Relaxed structures: P-3m1 PtSe2(0001) on P-3m1 MgBr2(0001)

7 cells of PtSe2(0001) on 7 of MgBr2(0001), with [5-1-40] along [5-4-10]; the film is strained by +2.5% and +2.5% in the plane and −3.6% along its normal. The learned potential PET-MAD placed the film on the substrate, for up to three pairs of terminations. DFT then relaxed up to 6 Å on each side of the interface, with the rest of the substrate held and the rest of the film rigid, and the same atoms of each slab alone.

The interface (42 Br, 21 Mg, 21 Pt and 42 Se atoms), relaxed in r2SCAN+rVV10:
126
Lattice="-1.9118 9.9341 0 -7.6472 -6.6227 0 0 0 44.8" pbc="T T F"
Br -7.645 -2.206 6.594
Br -3.822 -2.206 6.594
Br -5.733 1.105 6.594
Br -1.91 1.105 6.594
Br -7.645 4.416 6.594
Br -3.822 4.416 6.594
Br -1.91 7.728 6.594
Mg -5.735 -3.309 8.097
Mg -7.647 0.002 8.097
Mg -3.823 0.002 8.097
Mg 0 0.002 8.097
Mg -5.735 3.314 8.097
Mg -1.912 3.314 8.097
Mg -3.823 6.625 8.097
Br -7.645 -4.414 9.592
Br -5.733 -1.102 9.592
Br -1.909 -1.103 9.592
Br -7.645 2.209 9.592
Br -3.821 2.209 9.592
Br -5.733 5.52 9.592
Br -1.909 5.52 9.592
Br -7.647 -2.208 12.852
Br -3.824 -2.208 12.852
Br -5.735 1.104 12.852
Br -1.912 1.104 12.852
Br -7.647 4.415 12.852
Br -3.824 4.415 12.852
Br -1.912 7.727 12.852
Mg -5.735 -3.311 14.349
Mg -7.647 0 14.349
Mg -3.824 0 14.349
Mg 0 0 14.349
Mg -5.735 3.311 14.349
Mg -1.912 3.311 14.349
Mg -3.824 6.623 14.349
Br -7.647 -4.415 15.847
Br -5.735 -1.104 15.847
Br -1.912 -1.104 15.847
Br -7.647 2.208 15.847
Br -3.824 2.208 15.847
Br -5.735 5.519 15.847
Br -1.912 5.519 15.847
Br -3.83 -2.212 19.042
Br -7.656 -2.209 19.062
Br -5.74 1.109 19.057
Br -1.905 1.104 19.059
Br -7.654 4.404 19.058
Br -3.827 4.399 19.061
Br -1.903 7.716 19.054
Mg -5.747 -3.311 20.544
Mg -3.82 0.001 20.537
Mg -3.827 6.607 20.534
Mg -7.654 0 20.564
Mg -9.55 3.306 20.559
Mg -5.741 3.299 20.567
Mg -1.912 3.303 20.572
Br -5.727 -1.086 22.035
Br -1.902 -1.129 22.017
Br -5.762 5.52 22.031
Br -7.646 -4.417 22.072
Br -7.649 2.197 22.079
Br -3.815 2.199 22.066
Br -1.926 5.504 22.064
Se -5.92 -2.085 25.477
Se -2.38 -0.648 25.486
Se -8.925 0.304 25.466
Se -5.384 1.706 25.466
Se -1.827 3.131 25.454
Se -8.372 4.075 25.465
Se -4.817 5.498 25.48
Pt -5.097 -4.126 26.734
Pt -8.107 -1.759 26.721
Pt -4.56 -0.341 26.736
Pt -1.003 1.083 26.725
Pt -7.559 2.026 26.732
Pt -4.006 3.443 26.725
Pt -3.46 7.233 26.736
Se -7.286 -3.807 27.964
Se -3.735 -2.391 27.976
Se -6.748 -0.027 27.971
Se -3.189 1.395 27.965
Se -6.189 3.756 27.971
Se -2.64 5.177 27.964
Se -2.095 8.972 27.973
Se -5.929 -2.081 30.531
Se -2.378 -0.662 30.531
Se -8.933 0.284 30.531
Se -5.383 1.703 30.531
Se -1.832 3.122 30.531
Se -8.387 4.068 30.531
Se -4.836 5.487 30.531
Pt -5.111 -4.129 31.784
Pt -8.115 -1.764 31.784
Pt -4.565 -0.345 31.784
Pt -1.014 1.075 31.784
Pt -7.569 2.021 31.784
Pt -4.019 3.44 31.784
Pt -3.472 7.224 31.784
Se -7.295 -3.814 33.035
Se -3.745 -2.394 33.035
Se -6.749 -0.029 33.035
Se -3.198 1.39 33.035
Se -6.202 3.755 33.035
Se -2.652 5.174 33.035
Se -2.106 8.959 33.035
Se -5.926 -2.085 35.68
Se -2.376 -0.666 35.68
Se -8.93 0.28 35.68
Se -5.38 1.699 35.68
Se -1.829 3.119 35.68
Se -8.384 4.065 35.68
Se -4.834 5.484 35.68
Pt -5.106 -4.134 36.919
Pt -8.111 -1.769 36.919
Pt -4.56 -0.349 36.919
Pt -1.01 1.07 36.919
Pt -7.564 2.016 36.919
Pt -4.014 3.435 36.919
Pt -3.468 7.219 36.919
Se -7.292 -3.819 38.173
Se -3.741 -2.399 38.173
Se -6.745 -0.034 38.173
Se -3.195 1.385 38.173
Se -6.199 3.75 38.173
Se -2.649 5.169 38.173
Se -2.102 8.954 38.173

The strained slab of P-3m1 PtSe2(0001) alone (21 Pt and 42 Se atoms), relaxed in r2SCAN+rVV10:
63
Lattice="-1.9118 9.9341 0 -7.6472 -6.6227 0 0 0 25.92" pbc="T T F"
Se -5.919 -2.072 6.592
Se -2.369 -0.653 6.592
Se -8.923 0.293 6.592
Se -5.373 1.713 6.592
Se -1.822 3.132 6.592
Se -8.377 4.078 6.592
Se -4.827 5.497 6.592
Pt -5.099 -4.123 7.854
Pt -8.103 -1.757 7.854
Pt -4.552 -0.338 7.854
Pt -1.002 1.081 7.854
Pt -7.557 2.027 7.854
Pt -4.006 3.446 7.854
Pt -3.46 7.231 7.854
Se -7.284 -3.808 9.096
Se -3.733 -2.388 9.096
Se -6.737 -0.023 9.096
Se -3.187 1.396 9.096
Se -6.191 3.761 9.096
Se -2.641 5.18 9.096
Se -2.095 8.965 9.096
Se -5.925 -2.07 11.71
Se -2.374 -0.65 11.71
Se -8.929 0.296 11.71
Se -5.379 1.715 11.71
Se -1.828 3.134 11.71
Se -8.383 4.08 11.71
Se -4.832 5.499 11.71
Pt -5.107 -4.117 12.963
Pt -8.111 -1.752 12.963
Pt -4.561 -0.333 12.963
Pt -1.01 1.087 12.963
Pt -7.565 2.033 12.963
Pt -4.014 3.452 12.963
Pt -3.468 7.236 12.963
Se -7.291 -3.802 14.214
Se -3.741 -2.383 14.214
Se -6.745 -0.017 14.214
Se -3.194 1.402 14.214
Se -6.199 3.767 14.214
Se -2.648 5.186 14.214
Se -2.102 8.97 14.214
Se -5.922 -2.073 16.86
Se -2.372 -0.654 16.86
Se -8.926 0.292 16.86
Se -5.376 1.711 16.86
Se -1.825 3.13 16.86
Se -8.38 4.076 16.86
Se -4.83 5.495 16.86
Pt -5.102 -4.122 18.098
Pt -8.107 -1.757 18.098
Pt -4.556 -0.338 18.098
Pt -1.006 1.082 18.098
Pt -7.56 2.028 18.098
Pt -4.01 3.447 18.098
Pt -3.464 7.231 18.098
Se -7.288 -3.807 19.353
Se -3.737 -2.388 19.353
Se -6.741 -0.022 19.353
Se -3.191 1.397 19.353
Se -6.195 3.762 19.353
Se -2.645 5.181 19.353
Se -2.098 8.966 19.353
